Relaxed structures: R-3m TlBiTe2(0001) on P63mc BeO(10-10)

2 cells of TlBiTe2(0001) on 3 of BeO(10-10), with [11-20] along [0001]; the film is strained by +2.8% and −3.6% in the plane and +0.9% along its normal. The learned potential PET-MAD placed the film on the substrate, for up to three pairs of terminations. DFT then relaxed up to 6 Å on each side of the interface, with the rest of the substrate held and the rest of the film rigid, and the same atoms of each slab alone.

The interface (42 Be, 6 Bi, 42 O, 12 Te and 6 Tl atoms), relaxed in r2SCAN+rVV10:
108
Lattice="0 4.3662 0 -8.0661 0 0 0 0 53.76" pbc="T T F"
O -5.379 2.743 6.83
O -2.69 2.743 6.83
O -0.001 2.743 6.83
Be -5.379 4.226 7.052
Be -2.69 4.226 7.052
Be -0.002 4.226 7.052
O -6.724 0.538 7.53
O -4.035 0.538 7.53
O -1.346 0.538 7.53
Be -6.723 2.197 7.464
Be -4.034 2.197 7.464
Be -1.345 2.197 7.464
O -6.723 2.722 9.122
O -4.034 2.722 9.122
O -1.345 2.722 9.122
Be -6.722 4.351 9.153
Be -4.033 4.351 9.153
Be -1.344 4.351 9.153
O -5.377 0.537 9.881
O -2.689 0.537 9.881
O 0 0.537 9.881
Be -5.378 2.193 9.874
Be -2.689 2.193 9.874
Be -0.001 2.193 9.874
Be -5.377 0 11.435
Be -2.689 0 11.435
Be 0 0 11.435
O -5.377 2.716 11.435
O -2.689 2.716 11.435
O 0 2.716 11.435
O -6.722 0.533 12.211
O -4.033 0.533 12.211
O -1.344 0.533 12.211
Be -6.722 2.183 12.211
Be -4.033 2.183 12.211
Be -1.344 2.183 12.211
Be -6.722 0 13.764
Be -4.033 0 13.764
Be -1.344 0 13.764
O -6.722 2.716 13.764
O -4.033 2.716 13.764
O -1.344 2.716 13.764
O -5.377 0.533 14.54
O -2.689 0.533 14.54
O 0 0.533 14.54
Be -5.377 2.183 14.54
Be -2.689 2.183 14.54
Be 0 2.183 14.54
Be -5.377 0 16.092
Be -2.689 0 16.092
Be 0 0 16.092
O -5.377 2.716 16.092
O -2.689 2.716 16.092
O 0 2.716 16.092
O -6.722 0.533 16.868
O -4.033 0.533 16.868
O -1.344 0.533 16.868
Be -6.722 2.183 16.868
Be -4.033 2.183 16.868
Be -1.344 2.183 16.868
Be -6.722 0.011 18.438
Be -4.038 0.009 18.432
Be -1.339 0.009 18.432
O -6.721 2.718 18.431
O -4.035 2.716 18.424
O -1.341 2.717 18.424
O -5.377 0.539 19.19
O -2.689 0.538 19.174
O 0 0.538 19.191
Be -8.065 2.168 19.165
Be -5.378 2.169 19.165
Be -2.689 2.171 19.151
Be -2.689 0.019 20.81
O -5.376 2.716 20.796
O -2.689 2.72 20.755
O 0 2.716 20.796
Be -8.063 0.01 20.86
Be -5.378 0.01 20.861
Be -6.721 2.044 21.297
Be -4.028 2.05 21.281
Be -1.349 2.048 21.278
O -6.721 0.558 21.484
O -4.024 0.56 21.483
O -1.353 0.558 21.476
Tl -2.686 3.403 23.968
Te -1.206 1.113 25.739
Te -5.338 3.297 25.688
Bi -3.901 1.125 27.391
Bi -7.925 3.342 27.616
Te -6.503 1.113 29.294
Te -2.507 3.288 29.264
Tl -1.032 1.105 31.429
Tl -5.065 3.288 31.429
Te -3.747 1.105 33.582
Te -7.78 3.288 33.582
Bi -6.408 1.106 35.365
Bi -2.375 3.289 35.365
Te -1 1.107 37.146
Te -5.033 3.29 37.146
Tl -3.721 1.105 39.304
Tl -7.754 3.288 39.304
Te -6.436 1.105 41.457
Te -2.403 3.288 41.457
Bi -5.015 3.287 43.163
Bi -0.975 1.107 43.333
Te -3.616 1.104 45.038
Te -7.663 3.29 45.043
Tl -2.202 3.29 46.946

The strained slab of R-3m TlBiTe2(0001) alone (6 Bi, 12 Te and 6 Tl atoms), relaxed in r2SCAN+rVV10:
24
Lattice="0 4.3662 0 -8.0661 0 0 0 0 38.4" pbc="T T F"
Tl -2.706 4.006 7.668
Te -1.265 1.824 9.536
Te -5.312 4.008 9.539
Bi -3.909 1.824 11.229
Bi -7.953 4.007 11.426
Te -6.538 1.824 13.101
Te -2.503 4.007 13.107
Tl -1.038 1.823 15.276
Tl -5.071 4.006 15.276
Te -3.752 1.823 17.429
Te -7.785 4.006 17.429
Bi -6.414 1.824 19.213
Bi -2.381 4.007 19.213
Te -1.005 1.824 20.993
Te -5.038 4.007 20.993
Tl -3.726 1.823 23.151
Tl -7.759 4.006 23.151
Te -6.441 1.823 25.304
Te -2.408 4.006 25.304
Bi -5.02 4.005 27.011
Bi -0.98 1.825 27.181
Te -3.621 1.821 28.885
Te -7.668 4.008 28.89
Tl -2.207 4.007 30.794
